Relaxed structures from a DFT study of one HCl molecule in organosilicate glass (SiCOH) with two methyl groups to three Si (modelled as Si27C18O45H54)

They can include metastable forms, forms that only their symmetry keeps from distorting, and reference structures, such as a clean host or a free molecule. Many lattices were held, and may come from another functional. Learned potentials proposed many of the starting structures, and made any amorphous part.

A cell of the film with one added HCl (18 C, 1 Cl, 55 H, 45 O and 27 Si atoms), relaxed in r2SCAN+rVV10:
146
Lattice="12.579 0.0609 0.2249 0.062 11.8359 0.0011 0.2299 -0.0009 12.4264" pbc="T T T"
O 0.945 9.868 0.05
Si 2.45 9.301 0.278
O 8.172 11.112 0.287
O 11.852 0.183 0.443
H 2.867 4.274 0.366
H 7.236 8.154 0.44
C 6.406 8.864 0.523
Si 4.363 11.778 0.476
H 9.879 6.365 0.755
O 3.395 10.524 0.769
Si 2.148 1.985 0.945
O 3.63 1.32 1.003
H 1.222 4.232 1.035
H 7.703 4.911 0.957
C 10.859 9.423 1.038
H 11.512 3.034 1.061
C 2.227 3.806 1.118
H 5.501 6.154 1.149
Si 12.275 10.574 1.085
H 5.65 8.429 1.186
Si 6.985 10.474 1.203
H 1.959 7.085 1.26
O 5.762 11.558 1.252
H 5.21 4.426 1.414
H 9.945 9.907 1.382
H 10.233 4.833 1.566
C 2.448 8.008 1.59
C 10.185 5.918 1.702
H 11.055 8.551 1.667
C 5.155 5.416 1.878
H 11.2 6.26 1.934
H 3.464 7.758 1.908
O 1.229 1.402 2.138
H 2.613 4.056 2.108
H 4.104 5.625 2.088
O 0.153 10.835 2.406
H 9.017 1.935 2.477
H 1.913 8.381 2.471
O 7.572 10.291 2.71
Si 0.412 0.42 3.111
O 7.73 5.389 3.098
Si 9.08 6.339 3.11
O 8.587 7.879 3.05
Si 6.115 5.465 3.437
C 8.835 1.726 3.539
H 8.461 0.7 3.603
O 11.627 1.24 3.749
H 2.749 5.4 3.821
Si 8.238 9.288 3.8
H 10.514 10.219 3.772
H 8.047 2.405 3.879
H 0.997 5.317 4.113
O 5.79 6.841 4.253
O 1.324 0.124 4.416
O 5.683 4.21 4.369
Si 10.389 1.991 4.476
O 9.934 6.106 4.481
C 9.764 9.988 4.535
O 10.728 3.593 4.554
C 1.977 5.394 4.595
O 7.139 8.975 4.974
H 5.044 1.333 5.113
H 2.031 6.361 5.107
H 9.58 10.889 5.125
O 1.928 2.571 5.16
H 10.192 9.232 5.203
Si 10.259 4.86 5.457
Si 6.427 7.63 5.52
Si 1.571 1.085 5.692
H 6.699 1.665 5.651
Si 2.248 4.039 5.809
C 5.642 1.845 5.873
Si 5.336 3.65 5.869
O 10.302 1.465 6.024
O 7.531 6.685 6.234
O 3.803 4.039 6.3
O 8.919 4.472 6.291
H 7.404 11.071 6.435
O 11.465 5.276 6.463
O 2.768 0.533 6.616
O 0.233 1.073 6.582
H 0.209 7.787 6.608
O 5.266 7.963 6.581
H 11.781 9.292 6.681
H 5.426 1.388 6.84
O 6.328 4.409 6.921
Si 7.699 5.271 7.035
O 1.222 4.224 7.074
O 4.074 10.178 7.205
Si 11.335 1.555 7.271
H 8.795 10.372 7.278
C 8.004 11.125 7.348
H 8.418 0.272 7.388
C 12.154 8.545 7.391
Si 12.224 4.485 7.686
Si 2.924 11.188 7.718
O 11.438 3.061 7.85
H 11.296 7.985 7.773
Si 4.842 8.898 7.824
O 1.521 10.413 7.794
O 10.804 0.524 8.389
Si 0.492 9.368 8.489
O 6.136 9.408 8.648
H 4.201 2.869 8.81
C 8.09 5.576 8.799
O 3.873 8.068 8.802
Si 6.938 10.825 8.802
O 5.827 0.233 8.934
H 8.92 6.283 8.902
O 3.293 11.782 9.175
H 8.369 4.644 9.301
C 12.105 5.372 9.284
H 7.225 6.002 9.318
H 12.547 6.37 9.254
H 2.543 5.448 9.519
O 1.317 8.348 9.45
H 11.064 5.453 9.612
O 12.021 10.279 9.619
Si 4.54 0.67 9.832
C 4.324 2.494 9.833
Si 11.382 11.748 9.802
H 12.649 4.793 10.038
Si 2.776 7.85 9.981
H 7.988 1.984 10.081
O 7.772 10.704 10.19
H 5.18 3.012 10.279
O 12.418 0.957 10.389
H 3.421 2.762 10.39
C 2.731 6.063 10.406
H 3.697 5.758 10.825
O 10.15 11.612 10.82
C 7.944 1.596 11.105
H 1.954 5.845 11.146
Si 8.579 11.687 11.204
O 4.79 0.059 11.313
O 3.214 8.738 11.274
H 6.917 1.702 11.466
H 8.57 2.235 11.732
Si 12.636 1.393 11.941
H 12.09 3.819 11.938
O 1.659 1.554 11.962
H 6.194 8.982 11.953
H 10.642 2.824 12.117
Cl 7.91 4.985 12.096
C 11.696 2.909 12.399
H 10.919 9.08 12.438

A cell of the film (18 C, 54 H, 45 O and 27 Si atoms), relaxed in r2SCAN+rVV10:
144
Lattice="12.579 0.0609 0.2249 0.062 11.8359 0.0011 0.2299 -0.0009 12.4264" pbc="T T T"
O 0.976 9.694 0.141
H 7.374 8.228 0.3
O 8.2 11.22 0.296
O 11.999 0.11 0.409
H 2.954 4.268 0.401
C 6.517 8.902 0.398
Si 2.516 9.228 0.35
Si 4.381 11.77 0.498
H 9.034 5.924 0.689
O 3.4 10.523 0.76
Si 2.205 2.011 1.01
H 5.761 8.406 1.016
O 3.662 1.298 1.068
C 10.862 9.445 1.098
Si 12.342 10.518 1.121
H 11.611 2.997 1.22
C 2.382 3.822 1.219
H 6.034 6.162 1.158
Si 7.036 10.491 1.172
H 1.399 4.304 1.26
H 5.565 4.461 1.329
H 10.668 6.211 1.308
O 5.777 11.525 1.27
H 2.177 7.032 1.43
H 9.977 9.985 1.436
H 9.9 4.634 1.536
C 9.717 5.712 1.518
H 4.401 5.742 1.692
C 2.622 7.992 1.711
H 11.01 8.57 1.738
C 5.453 5.46 1.765
H 3.654 7.814 2.026
O 1.24 1.429 2.168
H 2.901 4.029 2.158
O 0.229 10.823 2.429
H 9.041 1.879 2.49
H 2.08 8.372 2.585
O 7.628 10.253 2.666
O 8.514 7.79 3.034
Si 0.452 0.414 3.135
Si 8.993 6.242 3.121
O 7.703 5.299 3.468
Si 6.072 5.429 3.493
C 8.858 1.712 3.559
H 8.46 0.699 3.662
O 11.64 1.185 3.768
Si 8.213 9.218 3.771
H 10.533 10.047 3.823
H 8.091 2.425 3.877
H 2.853 5.402 3.884
H 1.096 5.365 4.152
O 5.447 4.157 4.286
O 10.077 6.077 4.337
O 5.678 6.782 4.33
O 1.371 0.141 4.44
Si 10.418 1.968 4.488
O 10.794 3.56 4.551
C 2.071 5.416 4.647
C 9.743 9.859 4.556
O 7.056 8.963 4.902
H 5.002 1.281 5.144
H 9.57 10.779 5.12
O 1.955 2.595 5.186
H 2.14 6.381 5.161
H 10.112 9.1 5.256
Si 10.352 4.878 5.392
Si 6.392 7.625 5.523
H 6.687 1.644 5.552
Si 1.601 1.108 5.715
C 5.646 1.818 5.846
Si 5.313 3.618 5.828
Si 2.289 4.051 5.859
O 10.318 1.456 6.041
O 7.564 6.733 6.204
O 9.017 4.554 6.257
O 3.826 4.001 6.401
O 11.559 5.305 6.393
H 7.381 11.052 6.433
O 0.255 1.099 6.591
O 5.303 7.985 6.649
O 2.79 0.557 6.652
H 5.506 1.383 6.838
O 6.402 4.405 6.751
H 11.674 9.374 6.847
H 12.693 7.932 6.918
Si 7.742 5.293 6.958
O 1.254 4.24 7.116
O 4.09 10.196 7.247
H 8.417 0.278 7.334
Si 11.358 1.586 7.278
H 8.774 10.372 7.288
C 7.992 11.136 7.337
C 12.093 8.619 7.523
Si 12.247 4.524 7.664
O 11.446 3.106 7.82
O 1.531 10.441 7.826
Si 2.939 11.21 7.752
Si 4.867 8.928 7.88
H 11.261 8.053 7.951
O 10.848 0.575 8.425
Si 0.504 9.432 8.575
O 6.147 9.464 8.717
H 4.174 2.896 8.839
C 8.03 5.559 8.754
Si 6.952 10.887 8.82
H 8.816 6.303 8.915
O 3.898 8.091 8.853
O 5.836 0.292 8.951
C 12.068 5.428 9.248
H 7.118 5.932 9.231
O 3.305 11.8 9.213
H 8.325 4.631 9.256
H 12.578 6.393 9.253
H 2.485 5.466 9.445
H 11.012 5.584 9.49
O 1.346 8.408 9.517
O 12.083 10.381 9.73
Si 4.547 0.706 9.861
C 4.309 2.526 9.862
Si 11.43 11.851 9.856
H 12.505 4.814 10.043
Si 2.792 7.843 10.016
H 7.956 2.094 10.103
O 7.824 10.821 10.191
H 5.163 3.053 10.3
O 12.457 1.081 10.425
H 3.408 2.785 10.426
C 2.702 6.037 10.353
H 3.667 5.69 10.741
O 10.183 11.759 10.863
C 7.933 1.712 11.13
H 1.934 5.804 11.098
Si 8.607 11.809 11.22
O 4.817 0.094 11.34
O 3.267 8.644 11.351
H 6.905 1.78 11.497
H 8.548 2.371 11.752
H 6.324 9.061 11.826
Si 12.707 1.413 12.001
O 1.722 1.633 12.007
H 12.006 3.79 12.07
H 10.653 2.692 12.37
H 10.903 9.1 12.501
C 11.717 2.859 12.566

A cell of the film with one added HCl (18 C, 1 Cl, 55 H, 45 O and 27 Si atoms), relaxed in r2SCAN+rVV10:
146
Lattice="12.1381 -0.1756 0.0355 -0.1779 12.2876 0.3125 0.0369 0.3095 12.2571" pbc="T T T"
H 10.751 5.141 0.327
H 9.249 3.129 0.627
H 3.872 9.586 0.625
C 4.335 10.579 0.583
C 9.817 2.212 0.802
O 1.808 11.766 0.866
H 9.105 1.393 0.955
Si 10.539 9.308 0.964
H 5.348 10.506 0.989
O 4.038 1.031 1.076
O 7.089 4.478 1.109
O 4.763 6.933 1.198
Si 5.452 1.769 1.285
H 11.977 4.334 1.301
C 11.301 5.192 1.27
H 8.184 8.749 1.334
H 8.421 10.505 1.271
O 11.518 10.581 1.27
Si 0.087 6.938 1.415
Si 3.29 11.791 1.493
O 11.176 7.986 1.646
C 8.854 9.565 1.628
H 10.371 2.341 1.738
O 6.554 0.665 1.763
H 10.576 5.09 2.085
O 5.4 2.945 2.408
Si 6.499 4.154 2.614
O 1.026 6.819 2.731
H 8.861 9.604 2.721
Si 4.96 6.814 2.79
O 3.21 11.479 3.088
O 8.621 0.028 3.242
O 5.706 5.447 3.18
O 5.879 8.06 3.285
O 6.416 10.643 3.322
H 8.44 2.858 3.386
O 2.152 9.11 3.397
Si 6.834 12.209 3.435
O 3.538 6.855 3.545
H 11.517 12.139 3.527
Si 2.076 7.518 3.724
C 7.847 3.697 3.762
H 1.287 1.078 3.933
H 8.514 4.551 3.922
H 11.033 10.485 3.877
H 0.887 2.803 4.078
Si 5.863 9.393 4.183
Si 2.947 10.301 4.154
H 2.551 2.25 4.304
H 10.859 6.027 4.342
C 11.089 11.493 4.297
O 6.311 0.577 4.424
C 1.502 1.993 4.487
H 7.442 3.41 4.737
H 10.767 7.747 4.741
O 4.367 9.712 4.693
Si 9.439 12.071 4.834
H 11.777 11.452 5.147
C 10.879 6.744 5.168
O 1.594 7.327 5.244
O 9.663 1.191 5.33
O 2.142 10.834 5.441
O 6.81 9.165 5.491
H 10.01 6.55 5.808
O 8.77 10.914 5.769
O 4.245 0.094 5.977
Si 5.829 0.392 5.976
H 10.135 4.176 5.997
Si 0.307 6.798 6.092
H 6.874 7.412 6.069
Si 1.227 1.824 6.304
H 5.678 2.775 6.514
O 0.62 5.256 6.51
Si 7.524 10.235 6.543
Cl 6.939 6.207 6.561
Si 10.202 1.845 6.724
H 3.77 5.528 6.749
O 11.807 1.682 6.781
Si 2.724 11.6 6.775
O 1.813 0.426 6.897
C 9.746 3.618 6.851
H 8.666 3.781 6.9
O 6.427 11.378 6.915
C 6.159 1.901 6.967
O 2.003 3.051 7.04
H 7.228 2.093 7.074
O 0.216 7.73 7.416
Si 1.668 4.553 7.55
C 3.233 5.511 7.703
H 8.786 8.507 7.656
H 10.199 4.041 7.756
H 3.749 9.64 7.815
O 9.508 1 7.928
H 5.738 1.775 7.971
H 3.039 6.548 7.999
C 8.095 9.287 7.994
C 3.062 10.428 8.143
H 3.898 5.067 8.453
H 7.266 8.802 8.515
H 2.14 9.956 8.493
H 8.633 9.923 8.7
O 0.862 4.449 8.962
H 9.747 6.875 8.953
Si -0.076 7.896 8.995
H 3.515 10.946 8.995
O 11.803 9.313 9.276
Si 9.507 0.416 9.434
H 7.122 4.216 9.592
H 10.863 5.648 9.577
C 10.622 6.716 9.593
H 7.06 11.765 9.555
O 10.206 11.331 9.742
O 1.283 7.478 9.788
H 2.072 1.766 10.03
H 6.229 7.584 9.979
H 7.232 1.008 10.138
H 3.348 2.989 10.166
C 7.605 12.361 10.295
O 10.201 1.493 10.425
Si 11.263 10.316 10.407
Si 1.143 3.989 10.496
C 7.65 4.392 10.536
H 8.127 5.374 10.466
C 2.396 2.651 10.591
H 8.436 3.636 10.624
H 10.338 6.996 10.614
C 6.169 7.891 11.029
H 5.937 8.961 11.06
O 0.344 11.334 11.055
O 11.845 3.389 11.168
Si 1.859 6.901 11.178
O 3.432 7.242 11.227
H 7.599 11.815 11.246
O 1.649 5.306 11.31
H 7.158 7.744 11.478
H 2.586 2.355 11.626
O 10.531 9.458 11.588
Si 11.006 2.105 11.692
O 5.181 5.297 11.668
H 4.441 11.175 11.784
Si 6.463 4.318 11.935
Si 4.875 6.891 11.87
O 5.942 2.773 12.142
O 12.083 1.019 12.239
O 1.076 7.618 12.402
Si 0.36 11.992 12.549

A cell of the film with one added HCl (18 C, 1 Cl, 55 H, 45 O and 27 Si atoms), relaxed in r2SCAN+rVV10:
146
Lattice="12.1381 -0.1756 0.0355 -0.1779 12.2876 0.3125 0.0369 0.3095 12.2571" pbc="T T T"
O 12.102 0.699 0.179
H 10.825 5.172 0.315
C 4.403 10.529 0.435
Si 0.363 11.664 0.412
H 3.962 9.526 0.49
H 9.33 3.177 0.601
C 9.878 2.261 0.825
H 5.433 10.471 0.799
O 1.887 11.714 0.873
H 9.151 1.457 0.995
O 4.145 0.937 1.082
O 7.168 4.408 1.111
H 12.027 4.255 1.222
C 11.399 5.149 1.245
Si 10.71 9.202 1.155
Si 5.558 1.67 1.294
O 4.64 6.598 1.292
Si 0.28 6.827 1.44
O 11.617 10.537 1.422
Si 3.394 11.694 1.436
H 8.508 10.213 1.494
H 8.444 8.455 1.663
O 6.659 0.575 1.783
H 10.413 2.422 1.766
O 11.468 7.926 1.797
C 9.042 9.344 1.888
H 10.691 5.046 2.075
O 5.504 2.85 2.411
Si 6.624 4.038 2.622
O 1.246 6.582 2.724
Si 5.022 6.619 2.855
H 9.081 9.445 2.977
O 3.375 11.292 3.009
O 5.92 7.933 3.171
O 6.478 10.488 3.189
H 8.53 2.654 3.332
O 5.877 5.32 3.268
O 2.336 8.904 3.335
H 0.011 2.477 3.423
Si 6.865 12.043 3.432
H 1.444 3.509 3.542
C 8 3.529 3.716
O 3.674 6.645 3.744
O 8.461 12.185 3.652
H 8.723 4.347 3.82
Si 2.213 7.34 3.76
H 11.647 12.152 3.842
H 11.105 10.484 3.99
C 0.564 3.15 4.087
Si 5.966 9.247 4.098
Si 3.082 10.133 4.086
H 12.068 3.84 4.339
O 6.248 0.3 4.423
H 10.88 6.173 4.399
C 11.12 11.452 4.497
H 7.632 3.28 4.715
O 4.495 9.589 4.679
H 10.793 7.883 4.832
Si 9.437 12.001 4.955
C 10.903 6.872 5.242
O 1.938 0.975 5.255
O 1.632 7.259 5.253
O 6.968 9.04 5.349
O 2.201 10.694 5.307
O 9.61 1.145 5.416
H 11.716 11.332 5.408
Si 1.069 2.287 5.635
H 10.034 6.669 5.876
O 8.779 10.875 5.931
Si 5.79 0.152 5.984
H 10.09 4.152 6.126
Si 0.334 6.908 6.162
Si 2.423 11.973 6.302
H 5.852 2.544 6.45
O 4.026 12.215 6.42
Si 7.535 10.03 6.525
O 11.917 1.661 6.566
O 2.004 3.228 6.582
Si 10.309 1.785 6.746
O 0.534 5.396 6.721
H 3.744 5.657 6.7
C 6.26 1.65 6.934
O 6.332 11.088 6.918
H 7.345 1.752 7.011
C 9.792 3.535 6.978
H 8.709 3.63 7.109
O 0.32 7.934 7.419
Si 1.712 4.55 7.48
C 3.277 5.495 7.678
H 8.962 8.468 7.67
H 0.582 11.466 7.816
H 5.846 1.598 7.946
H 10.284 3.943 7.867
H 5.042 10.065 7.916
C 1.646 11.693 7.937
O 9.831 0.886 8.005
C 8.057 9.016 7.954
H 3.116 6.474 8.137
H 1.898 0.31 8.239
H 7.281 8.293 8.22
H 3.987 4.941 8.305
H 2.108 10.866 8.48
Cl 4.386 9.25 8.685
H 8.299 9.619 8.834
O 1.051 4.11 8.898
H 9.92 6.768 8.917
Si 0.048 7.923 9.015
H 11.11 5.566 9.449
O 11.835 9.283 9.435
Si 9.58 0.336 9.502
C 10.81 6.616 9.536
H 7.078 11.878 9.454
H 7.241 4.117 9.6
O 1.422 7.481 9.77
C 7.788 0.187 9.89
O 10.088 11.152 9.925
H 7.308 1.169 9.95
H 2.257 1.61 10.3
H 6.538 7.658 10.337
H 3.499 2.876 10.369
Si 1.264 3.848 10.483
C 7.767 4.299 10.544
H 8.229 5.29 10.479
O 10.29 1.339 10.556
H 8.564 3.556 10.631
H 10.523 6.808 10.576
Si 11.248 10.242 10.572
C 2.533 2.557 10.775
O 11.947 3.281 11.142
Si 1.982 6.832 11.137
O 1.716 5.243 11.187
O 3.567 7.128 11.194
O 0.279 11.366 11.16
H 7.479 11.989 11.177
C 6.339 7.802 11.403
O 5.278 5.166 11.628
H 6.126 8.863 11.559
H 4.453 11.133 11.636
Si 11.088 2.055 11.768
H 2.674 2.369 11.842
O 10.634 9.34 11.784
Si 6.568 4.215 11.934
Si 4.944 6.737 11.951
H 7.25 7.55 11.959
O 6.072 2.666 12.153
O 1.23 7.512 12.4

A cell of the film with one added HCl (18 C, 1 Cl, 55 H, 45 O and 27 Si atoms), relaxed in r2SCAN+rVV10:
146
Lattice="12.1381 -0.1756 0.0355 -0.1779 12.2876 0.3125 0.0369 0.3095 12.2571" pbc="T T T"
H 10.763 5.169 0.282
H 3.983 9.541 0.641
C 4.452 10.528 0.554
O 1.978 11.838 0.616
H 9.287 3.083 0.761
C 9.917 2.207 0.935
Si 10.647 9.397 0.903
O 4.243 0.999 0.977
H 5.458 10.471 0.978
O 7.158 4.545 1.139
H 9.267 1.365 1.194
Si 5.632 1.755 1.242
C 11.271 5.232 1.249
O 4.772 6.892 1.174
H 8.243 9.092 1.181
O 11.759 10.56 1.201
H 8.667 10.813 1.226
H 11.928 4.364 1.331
Si 0.067 6.973 1.403
Si 3.4 11.796 1.372
C 8.983 9.814 1.545
O 11.145 8.02 1.588
O 6.747 0.716 1.799
H 10.545 2.418 1.806
Cl 2.556 4.021 1.869
H 10.507 5.164 2.031
H 3.684 3.519 2.27
O 5.459 2.954 2.353
Si 6.533 4.196 2.618
H 8.951 9.792 2.636
O 0.969 6.873 2.746
Si 4.947 6.826 2.768
O 3.178 11.52 2.96
O 5.683 5.449 3.192
O 5.868 8.08 3.234
O 2.14 9.148 3.327
O 6.452 10.657 3.266
O 8.684 -0.019 3.405
H 8.46 2.896 3.412
O 3.522 6.897 3.511
Si 6.912 12.199 3.475
H 11.494 11.74 3.565
Si 2.063 7.566 3.692
C 7.847 3.718 3.796
H 8.505 4.569 4
Si 2.937 10.357 4.05
H 0.344 1.39 4.099
H 2.06 1.802 4.149
Si 5.864 9.417 4.135
H 10.875 10.187 4.105
H 10.896 5.984 4.348
O 6.314 0.567 4.422
H 0.853 3.069 4.354
C 11.059 11.22 4.422
C 1.082 2.024 4.591
O 4.358 9.781 4.59
H 7.412 3.393 4.746
H 10.773 7.706 4.73
Si 9.486 11.961 4.998
C 10.912 6.71 5.166
O 1.613 7.401 5.227
H 11.806 11.181 5.22
O 2.138 10.911 5.333
O 9.826 1.085 5.475
O 6.768 9.211 5.455
H 10.059 6.507 5.822
O 4.207 0.175 5.935
H 10.258 4.087 5.898
Si 5.801 0.409 5.969
O 8.75 10.883 5.968
Si 0.355 6.804 6.071
Si 1.128 1.805 6.418
O 0.72 5.26 6.444
H 5.67 2.792 6.502
Si 7.419 10.201 6.59
H 8.712 3.826 6.727
Si 2.711 11.62 6.699
C 9.787 3.633 6.774
H 3.828 5.489 6.813
O 1.771 0.388 6.886
Si 10.206 1.847 6.865
O 6.344 11.382 6.934
C 6.155 1.918 6.952
O 2.023 3.017 7.046
O 11.792 1.677 7.141
H 7.226 2.106 7.052
O 0.247 7.707 7.41
Si 1.695 4.531 7.534
H 3.787 9.631 7.624
H 10.192 4.133 7.662
H 8.318 8.274 7.735
C 3.271 5.459 7.756
H 5.743 1.796 7.96
C 3.098 10.392 8.005
O 9.375 1.154 8.079
H 3.079 6.491 8.069
C 7.818 9.192 8.06
H 2.191 9.893 8.356
H 3.908 4.989 8.514
H 6.902 8.912 8.584
H 8.475 9.714 8.759
O 0.812 4.455 8.9
H 3.567 10.88 8.867
H 9.75 7.024 9.014
Si -0.046 7.942 8.978
O 11.843 9.368 9.2
Si 9.419 0.371 9.495
H 10.835 5.719 9.535
H 6.981 11.729 9.484
H 7.349 4.211 9.633
C 10.642 6.795 9.606
O 10.183 11.339 9.619
O 1.306 7.546 9.793
H 2.094 1.814 10.011
H 6.22 7.526 9.966
H 3.293 3.107 10.195
H 7.158 0.79 10.325
Si 11.289 10.39 10.309
C 7.533 12.19 10.309
Si 1.032 3.989 10.444
H 8.156 5.547 10.466
O 10.072 1.318 10.635
C 2.346 2.713 10.584
C 7.815 4.514 10.578
H 10.415 7.042 10.648
H 8.694 3.881 10.729
O 0.349 11.464 10.92
O 11.722 3.326 11.045
C 6.119 7.862 11.001
H 5.833 8.918 10.992
H 7.553 11.483 11.147
Si 1.815 6.889 11.175
O 3.411 7.087 11.218
O 1.436 5.328 11.271
H 7.104 7.784 11.475
O 10.608 9.544 11.528
H 2.513 2.432 11.627
Si 10.989 2.058 11.746
O 5.26 5.243 11.659
H 4.574 11.07 11.743
Si 6.6 4.354 11.942
Si 4.869 6.821 11.856
O 6.18 2.777 12.132
O 12.157 1.051 12.257
O 1.097 7.642 12.416
Si 0.481 12.044 12.441

A cell of the film with one added HCl (18 C, 1 Cl, 55 H, 45 O and 27 Si atoms), relaxed in r2SCAN+rVV10:
146
Lattice="12.1381 -0.1756 0.0355 -0.1779 12.2876 0.3125 0.0369 0.3095 12.2571" pbc="T T T"
H 10.712 5.328 0.257
O 1.171 7.357 0.381
H 3.64 9.509 0.533
C 4.178 10.465 0.524
O 1.794 11.967 0.63
H 9.156 3.214 0.665
H 1.957 3.37 0.706
C 9.693 2.273 0.801
Si 10.634 9.339 0.899
H 8.491 10.537 0.946
H 8.96 1.475 0.957
O 7.062 4.46 1.015
H 5.164 10.309 0.972
O 4.131 0.901 1.137
O 4.77 6.9 1.076
H 8.266 8.784 1.079
Si 5.514 1.704 1.248
C 11.198 5.309 1.236
O 11.592 10.638 1.162
H 11.796 4.396 1.288
C 8.894 9.623 1.397
Si 3.196 11.748 1.402
Si 0.072 6.978 1.528
O 6.704 0.665 1.663
H 10.285 2.358 1.719
O 11.225 8.083 1.734
H 10.415 5.241 2
O 5.453 2.888 2.366
Si 6.501 4.145 2.532
H 8.796 9.716 2.481
Si 4.94 6.799 2.671
O 0.886 6.708 2.908
O 2.879 11.347 2.947
O 5.677 5.427 3.083
O 5.841 8.048 3.177
O 6.386 10.624 3.173
H 8.473 2.913 3.347
Si 6.923 12.149 3.324
O 3.498 6.83 3.382
H 11.591 11.815 3.473
O 8.53 12.159 3.497
O 1.949 8.977 3.602
C 7.875 3.765 3.684
H 8.535 4.633 3.79
Si 2.045 7.371 3.809
H 11.013 10.201 3.87
H 1.257 0.79 3.953
H 0.852 2.517 4.001
Si 5.813 9.394 4.063
Si 2.813 10.244 4.113
H 2.531 1.991 4.18
O 6.418 0.559 4.299
C 11.127 11.218 4.26
C 1.495 1.739 4.432
O 4.296 9.719 4.503
H 7.481 3.522 4.675
H 11.049 5.866 4.739
Si 9.508 11.882 4.788
H 10.95 7.601 5.056
H 11.811 11.161 5.113
O 9.792 1.007 5.28
O 1.808 6.973 5.353
O 6.699 9.222 5.399
C 11.091 6.622 5.528
O 2.154 10.861 5.45
O 8.806 10.762 5.737
O 4.34 0.097 5.814
Si 5.921 0.426 5.849
H 10.362 3.979 5.896
H 5.744 2.827 6.242
H 10.253 6.452 6.212
Si 1.3 1.72 6.263
Si 0.565 6.765 6.386
Si 7.478 10.19 6.47
Si 10.297 1.668 6.682
C 9.915 3.463 6.749
Si 2.882 11.584 6.727
O 11.901 1.466 6.801
C 6.217 1.987 6.762
O 2.024 3.061 6.815
H 8.844 3.682 6.752
H 7.285 2.189 6.873
O 6.513 11.45 6.853
O 2.038 0.438 6.985
H 3.923 5.458 7.015
O 0.785 5.365 7.18
O 0.619 7.993 7.457
H 3.782 9.491 7.588
H 10.354 3.889 7.659
H 8.335 8.255 7.653
H 5.773 1.922 7.76
Si 1.892 4.335 7.803
O 9.549 0.88 7.888
C 3.525 5.164 7.992
C 7.897 9.212 7.953
C 3.339 10.386 8.038
H 4.242 4.49 8.473
H 6.998 9.004 8.538
H 2.892 0.992 8.645
H 3.443 6.067 8.609
H 8.612 9.735 8.595
H 2.466 10.074 8.62
H 9.937 7.055 8.69
H 4.068 10.823 8.728
Si 0.017 8.232 8.942
O 11.604 9.593 9.046
O 1.326 3.757 9.21
H 11.104 5.827 9.221
C 10.791 6.867 9.35
Si 9.32 0.465 9.436
H 6.854 11.909 9.435
H 7.072 4.154 9.508
Cl 3.751 1.255 9.586
C 7.532 0.298 9.824
H 7.021 1.265 9.781
H 6.015 7.547 9.784
O 1.24 8.161 10.023
O 9.874 11.321 10.006
O 10.002 1.579 10.396
C 7.612 4.341 10.444
H 8.077 5.33 10.367
H 10.445 6.996 10.38
Si 11.157 10.417 10.356
H 8.408 3.596 10.523
Si 1.025 4.114 10.762
C 6.013 7.852 10.835
O 1.038 5.731 10.894
H 5.758 8.916 10.884
O 0.23 11.521 10.893
O 11.636 3.482 11.117
O 3.319 7.074 11.17
Si 1.713 7.154 11.191
H 7.031 7.731 11.222
H 7.22 12.195 11.152
O 10.748 9.362 11.538
O 5.155 5.24 11.569
Si 10.835 2.179 11.651
H 3.241 3.805 11.709
H 4.347 11.072 11.735
Si 4.803 6.825 11.758
H 2.3 2.322 11.876
C 2.245 3.408 11.93
Si 6.437 4.268 11.852
O 5.915 2.728 12.087
O 11.942 1.11 12.17
Si 0.315 12.125 12.407
